Relaxed surfaces of HfTaC2 (R-3m)

Miller indices refer to the conventional cell with roughly a = 3.2 Å, c = 15.8 Å. A slab's termination, or an adsorbate's site, needn't be the most stable one. Unless it was free, the lattice is the bulk crystal's, which may come from another functional.

A (10-14) slab with OH added as an adsorbate (C16HHf8OTa8), relaxed in RPBE with the first 16 atoms held:
34
Lattice="6.4666 0 0 0 6.4835 0 0 0 21.9279" pbc="T T F"
C 0 3.334 6.236
C 3.233 3.334 6.236
Hf 1.617 1.644 6.34
Hf 4.85 1.644 6.34
C 0 6.456 6.265
C 3.233 6.456 6.265
Ta 1.617 4.896 6.439
Ta 4.85 4.896 6.439
C 1.617 1.605 8.549
C 4.85 1.605 8.549
C 1.617 4.916 8.508
C 4.85 4.916 8.508
Ta 0 0.049 8.618
Ta 3.233 0.049 8.618
Hf 0 3.232 8.61
Hf 3.233 3.232 8.61
Ta 1.599 1.584 10.824
Ta 4.868 1.584 10.824
Hf 1.6 4.912 10.837
Hf 4.866 4.912 10.837
C 3.233 0.04 10.883
C 0 0.051 10.892
C 0 3.212 10.916
C 3.233 3.213 10.91
Ta 0 3.214 12.991
Ta 3.233 3.236 12.976
Hf 3.233 0.004 13.095
C 1.622 1.678 13.147
C 4.844 1.677 13.147
C 1.628 4.77 13.191
C 4.837 4.77 13.191
Hf 0 6.462 13.479
O 0.002 0.018 15.461
H 0.01 5.837 16.158

A (10-14) slab with OH added as an adsorbate (C16HHf8OTa8), relaxed in RPBE with the first 16 atoms held:
34
Lattice="6.4666 0 0 0 6.4835 0 0 0 21.9279" pbc="T T F"
C 0 3.334 6.236
C 3.233 3.334 6.236
Hf 1.617 1.644 6.34
Hf 4.85 1.644 6.34
C 0 6.456 6.265
C 3.233 6.456 6.265
Ta 1.617 4.896 6.439
Ta 4.85 4.896 6.439
C 1.617 1.605 8.549
C 4.85 1.605 8.549
C 1.617 4.916 8.508
C 4.85 4.916 8.508
Ta 0 0.049 8.618
Ta 3.233 0.049 8.618
Hf 0 3.232 8.61
Hf 3.233 3.232 8.61
Ta 1.59 1.628 10.823
Ta 4.877 1.627 10.83
Hf 1.598 4.872 10.833
Hf 4.875 4.869 10.837
C 0 0.043 10.88
C 3.235 0.045 10.862
C 0.001 3.203 10.928
C 3.236 3.216 10.918
Ta 3.233 3.24 12.993
Hf 0.001 0.017 13.092
Hf 3.233 0.005 13.064
C 4.832 1.667 13.139
C 1.629 1.676 13.155
C 1.64 4.819 13.18
C 4.833 4.816 13.197
Ta 0.01 3.25 13.308
O 0.012 3.205 15.282
H 5.745 3.572 15.793
